Relaxed structures from a DFT study of the aqueous cleavage of the Si-N bond of SiF3-NH2 (a cluster model of silicon nitride) by water; 3 further explicit waters

They can include metastable forms and fragments. Learned potentials proposed many of the starting structures.

The reactants' complex (3 F, 10 H, 1 N, 4 O and 1 Si atoms, singlet), relaxed in B3LYP-D4 in a continuum of water:
19
pbc="F F F"
F 1.453 -2.762 2.202
Si 0.777 -1.628 1.309
F -0.791 -1.818 1.56
F 1.101 -0.22 1.983
N 1.322 -1.701 -0.252
O -1.866 1.411 0.938
O -1.895 -0.173 -1.308
O 0.652 0.7 -1.87
O 0.598 2.414 0.255
H 1.548 -2.587 -0.7
H 1.173 -0.936 -0.919
H -1.866 0.867 1.74
H -1.945 0.77 0.189
H -1.847 -1.126 -1.141
H -0.99 0.08 -1.612
H 0.887 1.134 -2.703
H 0.715 1.396 -1.166
H 1.247 2.091 0.899
H -0.274 2.087 0.593

The products' complex (3 F, 10 H, 1 N, 4 O and 1 Si atoms, singlet), relaxed in B3LYP-D4 in a continuum of water:
19
pbc="F F F"
F -3.1 -1.107 -0.907
Si -1.629 -1.215 -0.184
F -1.322 0.404 -0.561
F -1.95 -2.858 0.183
N 1.433 0.405 -1.84
O 0.148 1.082 2.449
O -1.515 -0.837 1.444
O -0.31 -1.648 -1.122
O 1.969 1.784 0.536
H 0.816 -0.41 -1.617
H 2.311 0.079 -2.257
H -0.408 1.828 2.721
H 1.292 1.563 1.227
H -0.483 0.411 2.087
H -1.635 -1.59 2.041
H 1.635 0.944 -0.96
H -0.114 -2.596 -1.154
H 1.907 2.745 0.422
H 0.955 1.016 -2.511

An intermediate (3 F, 10 H, 1 N, 4 O and 1 Si atoms, singlet), relaxed in B3LYP-D4 in a continuum of water:
19
pbc="F F F"
F 1.329 -0.965 -1.829
Si 0.811 0.27 -0.798
F 0.357 1.305 0.44
F 1.413 1.496 -1.781
N 2.579 0.203 0.018
O -1.702 -0.818 1.937
O -0.779 0.295 -1.452
O 0.372 -1.15 0.427
O -2.999 0.566 0.021
H 2.648 -0.487 0.771
H 3.301 -0.033 -0.669
H -2.267 -0.247 1.349
H -2.197 0.518 -0.569
H -3.145 1.51 0.179
H -0.891 -0.262 -2.234
H 0.266 -2.018 0.006
H -0.429 -1.012 1.046
H -1.507 -0.278 2.718
H 2.839 1.109 0.421

An intermediate (3 F, 10 H, 1 N, 4 O and 1 Si atoms, singlet), relaxed in B3LYP-D4 in a continuum of water:
19
pbc="F F F"
F 2.133 0.598 -2.3
Si 1.7 0.944 -0.764
F 2.374 2.287 -0.127
F 2.924 -0.018 -0.152
N 0.351 2.121 -1.526
O 0.485 0.145 -0.009
O -1.965 -2.202 1.722
O -2.25 -0.004 0.076
O 0.759 -1.919 1.647
H -0.332 1.609 -2.095
H 0.757 2.841 -2.133
H -0.183 2.613 -0.802
H -1.279 0.122 -0.046
H -2.364 -2.004 2.583
H -0.209 -2.112 1.734
H -2.17 -1.418 1.154
H -2.583 -0.254 -0.799
H 0.706 -0.63 0.581
H 1.146 -2.717 1.257

An intermediate (3 F, 10 H, 1 N, 4 O and 1 Si atoms, singlet), relaxed in B3LYP-D4 in a continuum of water:
19
pbc="F F F"
F -1.618 -0.796 2.52
Si -0.45 -0.738 1.32
F -1.191 -1.926 0.481
F 0.712 -1.238 2.351
N -0.756 0.906 0.947
O 0.872 -0.821 -0.002
O 0.021 -0.391 -2.424
O 3.028 0.622 0.423
O -2.224 0.893 -1.541
H -0.046 1.471 0.486
H -1.295 1.461 1.609
H 1.705 -0.28 0.154
H 0.572 -0.678 -0.963
H -0.183 -1.21 -2.902
H -0.854 0.04 -2.245
H 2.841 1.337 1.054
H 3.736 0.105 0.84
H -3.016 0.335 -1.485
H -1.855 0.906 -0.624

An intermediate (3 F, 10 H, 1 N, 4 O and 1 Si atoms, singlet), relaxed in B3LYP-D4 in a continuum of water:
19
pbc="F F F"
F -1.911 -0.227 -2.231
Si -1.465 0.558 -0.783
F -1.067 1.333 0.708
F -2.846 1.446 -0.84
N 0.034 1.088 -1.474
O 2.008 -0.789 -0.756
O 0.66 -1.545 1.262
O 0.655 0.595 2.684
O -1.561 -0.905 0.069
H 0.482 1.906 -1.065
H 0.097 1.124 -2.491
H 1.329 -0.133 -1.092
H 2.094 -1.458 -1.454
H 1.298 -1.334 0.47
H -0.262 -1.393 0.857
H 0.766 -0.76 1.913
H 1.483 1.101 2.662
H 0.059 1.04 2.042
H -1.854 -1.648 -0.482
